Relaxed crystal structures

Al2Ge2O7 (Fdd2), relaxed in r2SCAN:
{"group": "Fdd2", "cell": {"a": 18.951, "b": 8.315, "c": 6.308}, "sites": [["Al", "16b", 0.1554, 0.4047, 0.75], ["Ge", "16b", 0.1991, 0.4088, 0.239], ["O", "16b", 0.2536, 0.5696, 0.27], ["O", "16b", 0.138, 0.4595, 0.0366], ["O", "16b", 0.1493, 0.3407, 0.4621], ["O", "8a", 0, 0, 0.8978]]}

Ga2Si2O7 (Fdd2), relaxed in r2SCAN:
{"group": "Fdd2", "cell": {"a": 18.764, "b": 8.062, "c": 6.311}, "sites": [["Ga", "16b", 0.161, 0.3932, 0.75], ["Si", "16b", 0.1985, 0.4005, 0.2407], ["O", "16b", 0.2453, 0.5626, 0.2817], ["O", "16b", 0.1417, 0.4436, 0.0486], ["O", "16b", 0.1537, 0.3332, 0.4521], ["O", "8a", 0, 0, 0.9168]]}

Ga2Si2O7 (P21/c), relaxed in r2SCAN:
{"group": "P2_1/c", "cell": {"a": 6.814, "b": 8.031, "c": 9.344, "beta": 113.85}, "sites": [["Ga", "4e", 0.2344, 0.9338, 0.1175], ["Ga", "4e", 0.7015, 0.4364, 0.8279], ["Si", "4e", 0.9476, 0.7545, 0.7714], ["Si", "4e", 0.5244, 0.7688, 0.4672], ["O", "4e", 0.7488, 0.7994, 0.6103], ["O", "4e", 0.3462, 0.7602, 0.5448], ["O", "4e", 0.1488, 0.7477, 0.7182], ["O", "4e", 0.9812, 0.9112, 0.8911], ["O", "4e", 0.9119, 0.5857, 0.848], ["O", "4e", 0.4865, 0.9225, 0.3455], ["O", "4e", 0.5347, 0.5924, 0.3808]]}

Al2Ge2O7 (C2/c), relaxed in r2SCAN:
{"group": "C2/c", "cell": {"a": 8.263, "b": 6.322, "c": 9.519, "beta": 96.45}, "sites": [["Al", "8f", 0.1321, 0.1289, 0.0626], ["Ge", "8f", 0.1462, 0.6182, 0.1478], ["O", "8f", 0.3253, 0.6514, 0.2535], ["O", "8f", 0.1837, 0.415, 0.0272], ["O", "8f", 0.0676, 0.8427, 0.0482], ["O", "4e", 0, 0.5291, 0.25]]}

Al2Ge2O7 (P21/c), relaxed in r2SCAN:
{"group": "P2_1/c", "cell": {"a": 9.86, "b": 10.016, "c": 5.17, "beta": 104.78}, "sites": [["Al", "4e", 0.0282, 0.859, 0.4419], ["Al", "4e", 0.5729, 0.8113, 0.3337], ["Ge", "4e", 0.1722, 0.1039, 0.1567], ["Ge", "4e", 0.323, 0.8953, 0.8124], ["O", "4e", 0.2378, 0.9647, 0.0417], ["O", "4e", 0.3077, 0.2129, 0.313], ["O", "4e", 0.0731, 0.0436, 0.3726], ["O", "4e", 0.0489, 0.1946, 0.9043], ["O", "4e", 0.198, 0.811, 0.5806], ["O", "4e", 0.4577, 0.7859, 0.9867], ["O", "4e", 0.4039, 0.0181, 0.6745]]}

Ga2Ge2O7 (P21/c), relaxed in r2SCANh:
{"group": "P2_1/c", "cell": {"a": 9.889, "b": 10.2, "c": 5.27, "beta": 103.91}, "sites": [["Ga", "4e", 0.0291, 0.8581, 0.4373], ["Ga", "4e", 0.5704, 0.8177, 0.3409], ["Ge", "4e", 0.1739, 0.1043, 0.1541], ["Ge", "4e", 0.3215, 0.8946, 0.8132], ["O", "4e", 0.2367, 0.9686, 0.0318], ["O", "4e", 0.3066, 0.2114, 0.3051], ["O", "4e", 0.0801, 0.0448, 0.3754], ["O", "4e", 0.0516, 0.1915, 0.9114], ["O", "4e", 0.2004, 0.8052, 0.5945], ["O", "4e", 0.4534, 0.789, 0.9904], ["O", "4e", 0.4049, 0.0081, 0.6636]]}

Ga2Si2O7 (P21/c), relaxed in r2SCANh:
{"group": "P2_1/c", "cell": {"a": 9.431, "b": 9.9, "c": 5.188, "beta": 102.74}, "sites": [["Ga", "4e", 0.0299, 0.8558, 0.4277], ["Ga", "4e", 0.5684, 0.8222, 0.3505], ["Si", "4e", 0.177, 0.1019, 0.1577], ["Si", "4e", 0.3207, 0.896, 0.8278], ["O", "4e", 0.2476, 0.978, 0.0374], ["O", "4e", 0.3048, 0.2063, 0.2948], ["O", "4e", 0.0884, 0.0457, 0.3745], ["O", "4e", 0.0567, 0.1822, 0.9306], ["O", "4e", 0.1955, 0.8072, 0.6482], ["O", "4e", 0.4476, 0.7951, 0.9954], ["O", "4e", 0.3985, -0.0007, 0.6652]]}

Ga2Ge2O7 (P21/c), relaxed in r2SCANh:
{"group": "P2_1/c", "cell": {"a": 4.974, "b": 9.664, "c": 5.567, "beta": 103.13}, "sites": [["Ga", "4e", 0.3409, 0.1861, 0.6564], ["Ge", "4e", 0.1575, 0.6033, 0.3233], ["O", "2a", 0, 0, 0], ["O", "4e", 0.1009, 0.2183, 0.3248], ["O", "4e", 0.3064, 0.5009, 0.1393], ["O", "4e", 0.42, 0.7093, 0.5002]]}
